Relaxed structures: C2/m NbTe2(20-1) on Fm-3m KCl(110)

4 cells of NbTe2(20-1) on 5 of KCl(110), with [132] along [1-11]; the film is strained by −0.3% and −3.6% in the plane and +1.7% along its normal. The learned potential PET-MAD placed the film on the substrate, for up to three pairs of terminations. DFT then relaxed up to 6 Å on each side of the interface, with the rest of the substrate held and the rest of the film rigid, and the same atoms of each slab alone.

The interface (45 Cl, 45 K, 24 Nb and 48 Te atoms), relaxed in r2SCAN+rVV10:
162
Lattice="-8.8252 6.2403 0 -4.4126 -12.4806 0 0 0 44.8" pbc="T T F"
Cl -8.818 -9.363 6.654
Cl -4.405 -9.363 6.654
K -8.829 -6.242 6.708
K -4.417 -6.242 6.708
Cl -8.817 -3.123 6.654
Cl -4.405 -3.123 6.654
K -8.829 -0.002 6.708
K -4.417 -0.002 6.708
K -0.004 -0.002 6.708
Cl -8.818 3.118 6.654
K -6.614 -9.358 8.784
Cl -11.033 -6.238 8.792
Cl -6.62 -6.238 8.792
Cl -2.208 -6.238 8.792
K -11.027 -3.118 8.784
K -6.614 -3.118 8.784
K -2.202 -3.118 8.784
Cl -6.62 0.002 8.792
Cl -2.208 0.002 8.792
K -6.614 3.123 8.784
Cl -4.413 -9.361 11.026
K -8.825 -6.24 11.026
K -4.413 -6.24 11.026
Cl -8.825 -3.12 11.026
Cl -4.413 -3.12 11.026
K -8.825 0 11.026
K -4.413 0 11.026
K 0 0 11.026
Cl -8.825 3.12 11.026
Cl -4.413 3.12 11.026
K -6.619 -9.361 13.232
Cl -11.031 -6.24 13.232
Cl -6.619 -6.24 13.232
Cl -2.206 -6.24 13.232
K -11.031 -3.12 13.232
K -6.619 -3.12 13.232
K -2.206 -3.12 13.232
Cl -6.619 0 13.232
Cl -2.206 0 13.232
K -6.619 3.12 13.232
Cl -4.413 -9.361 15.439
K -8.825 -6.24 15.439
K -4.413 -6.24 15.439
Cl -8.825 -3.12 15.439
Cl -4.413 -3.12 15.439
K -8.825 0 15.439
K -4.413 0 15.439
K 0 0 15.439
Cl -8.825 3.12 15.439
Cl -4.413 3.12 15.439
K -6.619 -9.361 17.645
Cl -11.031 -6.24 17.645
Cl -6.619 -6.24 17.645
Cl -2.206 -6.24 17.645
K -11.031 -3.12 17.645
K -6.619 -3.12 17.645
K -2.206 -3.12 17.645
Cl -6.619 0 17.645
Cl -2.206 0 17.645
K -6.619 3.12 17.645
Cl -8.826 -9.352 19.847
Cl -4.426 -9.371 19.841
K -13.223 -6.246 19.849
Cl -8.822 -3.12 19.838
Cl -4.402 -3.126 19.821
K -8.834 -0.004 19.834
K -4.407 0.002 19.806
K -4.442 -6.251 19.851
K -8.816 -6.236 19.869
Cl -8.808 3.116 19.862
Cl -2.272 -6.247 22.043
K -6.57 -3.132 22.047
Cl -6.572 0.007 22.008
Cl -2.236 -0.01 22.02
K -6.644 -9.36 22.091
Cl -11.001 -6.246 22.108
Cl -6.623 -6.247 22.131
K -11.049 -3.127 22.066
K -2.212 -3.134 22.064
K -6.578 3.126 22.12
K -8.822 0.042 23.995
Cl -8.782 -3.031 24.092
K -0.061 -0.057 24.103
Cl -4.441 -9.409 24.188
Cl -4.381 -3.149 24.206
K -4.408 -0.041 24.153
Cl -8.835 3.103 24.195
K -4.413 -6.252 24.281
K -8.812 -6.217 24.292
Cl -4.38 3.098 24.312
Te -6.547 -9.69 27.41
Te -3.225 -8.126 27.413
Te -12.457 -5.419 27.419
Te -9.194 -3.895 27.431
Te -5.913 -2.308 27.366
Te -2.556 -0.752 27.352
Te -5.489 1.227 27.427
Te -8.785 -0.337 27.452
Te -9.558 -7.515 27.828
Te -6.238 -5.964 27.78
Te -2.918 -4.405 27.808
Te -8.448 3.406 27.881
Nb -7.247 -3.705 29.349
Nb -3.968 -2.119 29.292
Nb -0.651 -0.535 29.339
Nb -4.457 -9.747 29.377
Nb -7.272 -8.064 29.416
Nb -3.964 -6.509 29.436
Nb -10.55 -5.256 29.405
Nb -10.025 -1.985 29.407
Nb -6.755 -0.439 29.406
Nb -3.411 1.141 29.359
Nb -6.165 2.845 29.445
Nb -9.483 1.283 29.465
Te -11.621 -7.375 30.905
Te -8.275 -5.81 30.928
Te -4.965 -4.237 30.882
Te -1.686 -2.674 30.862
Te -5.776 -11.383 31.309
Te -7.973 -2.069 31.34
Te -4.659 -0.496 31.296
Te -8.643 -9.456 31.356
Te -5.344 -7.888 31.357
Te -11.292 -3.599 31.36
Te -10.865 -0.1 31.387
Te -7.544 1.457 31.388
Te -9.622 -7.251 34.2
Te -6.313 -5.691 34.2
Te -12.502 -5.31 34.247
Te -3.003 -4.131 34.2
Te -9.192 -3.75 34.247
Te -5.883 -2.19 34.247
Te -2.574 -0.63 34.247
Te -8.519 3.669 34.2
Te -6.668 -9.352 34.719
Te -3.359 -7.792 34.719
Te -8.874 0.008 34.719
Te -5.565 1.568 34.719
Nb -7.699 -7.045 36.134
Nb -4.389 -5.485 36.134
Nb -9.905 2.316 36.134
Nb -6.596 3.876 36.134
Nb -10.456 -5.372 36.197
Nb -7.146 -3.812 36.197
Nb -3.837 -2.252 36.197
Nb -0.527 -0.692 36.197
Nb -4.383 -9.941 36.251
Nb -9.898 -2.141 36.251
Nb -6.589 -0.581 36.251
Nb -3.279 0.979 36.251
Te -8.724 -9.184 37.715
Te -5.414 -7.624 37.715
Te -10.93 0.177 37.715
Te -7.62 1.737 37.715
Te -5.77 -11.285 38.191
Te -11.707 -7.015 38.154
Te -8.398 -5.455 38.154
Te -5.088 -3.895 38.154
Te -11.286 -3.485 38.191
Te -1.779 -2.335 38.154
Te -7.976 -1.925 38.191
Te -4.667 -0.365 38.191

The strained slab of C2/m NbTe2(20-1) alone (24 Nb and 48 Te atoms), relaxed in r2SCAN+rVV10:
72
Lattice="-8.8252 6.2403 0 -4.4126 -12.4806 0 0 0 24" pbc="T T F"
Te -6.527 -9.746 6.646
Te -3.216 -8.18 6.633
Te -12.453 -5.486 6.597
Te -9.142 -3.929 6.595
Te -5.839 -2.368 6.597
Te -2.529 -0.81 6.594
Te -8.735 -0.383 6.638
Te -5.43 1.177 6.633
Te -6.195 -6.023 7.046
Te -2.889 -4.463 7.049
Te -8.402 3.339 7.046
Te -9.507 -7.584 7.05
Nb -4.453 -9.833 8.598
Nb -10.52 -5.3 8.555
Nb -7.215 -3.748 8.558
Nb -3.906 -2.181 8.554
Nb -9.983 -2.038 8.598
Nb -0.6 -0.624 8.553
Nb -6.675 -0.479 8.599
Nb -3.38 1.075 8.597
Nb -7.233 -8.133 8.665
Nb -3.921 -6.58 8.668
Nb -9.44 1.228 8.664
Nb -6.131 2.779 8.668
Te -11.559 -7.425 10.102
Te -8.249 -5.864 10.111
Te -4.938 -4.306 10.105
Te -1.63 -2.743 10.107
Te -5.728 -11.468 10.529
Te -11.24 -3.671 10.54
Te -7.932 -2.111 10.537
Te -4.626 -0.554 10.541
Te -5.298 -7.966 10.594
Te -10.811 -0.167 10.594
Te -7.507 1.393 10.595
Te -4.195 2.952 10.592
Te -9.567 -7.344 13.416
Te -6.258 -5.784 13.416
Te -2.949 -4.223 13.416
Te -8.464 3.577 13.416
Te -12.447 -5.402 13.463
Te -9.138 -3.842 13.463
Te -5.828 -2.282 13.463
Te -2.519 -0.722 13.463
Te -6.614 -9.445 13.935
Te -3.304 -7.885 13.935
Te -8.82 -0.084 13.935
Te -5.51 1.476 13.935
Nb -7.644 -7.137 15.35
Nb -4.335 -5.577 15.35
Nb -9.851 2.223 15.35
Nb -6.541 3.783 15.35
Nb -10.401 -5.464 15.413
Nb -7.092 -3.904 15.413
Nb -3.782 -2.344 15.413
Nb -0.473 -0.784 15.413
Nb -4.328 -10.034 15.467
Nb -9.844 -2.233 15.467
Nb -6.534 -0.673 15.467
Nb -3.225 0.887 15.467
Te -8.669 -9.276 16.93
Te -5.36 -7.716 16.93
Te -10.875 0.084 16.93
Te -7.566 1.645 16.93
Te -5.715 -11.377 17.407
Te -11.652 -7.107 17.37
Te -8.343 -5.547 17.37
Te -5.034 -3.987 17.37
Te -11.231 -3.577 17.407
Te -1.724 -2.427 17.37
Te -7.922 -2.017 17.407
Te -4.612 -0.457 17.407
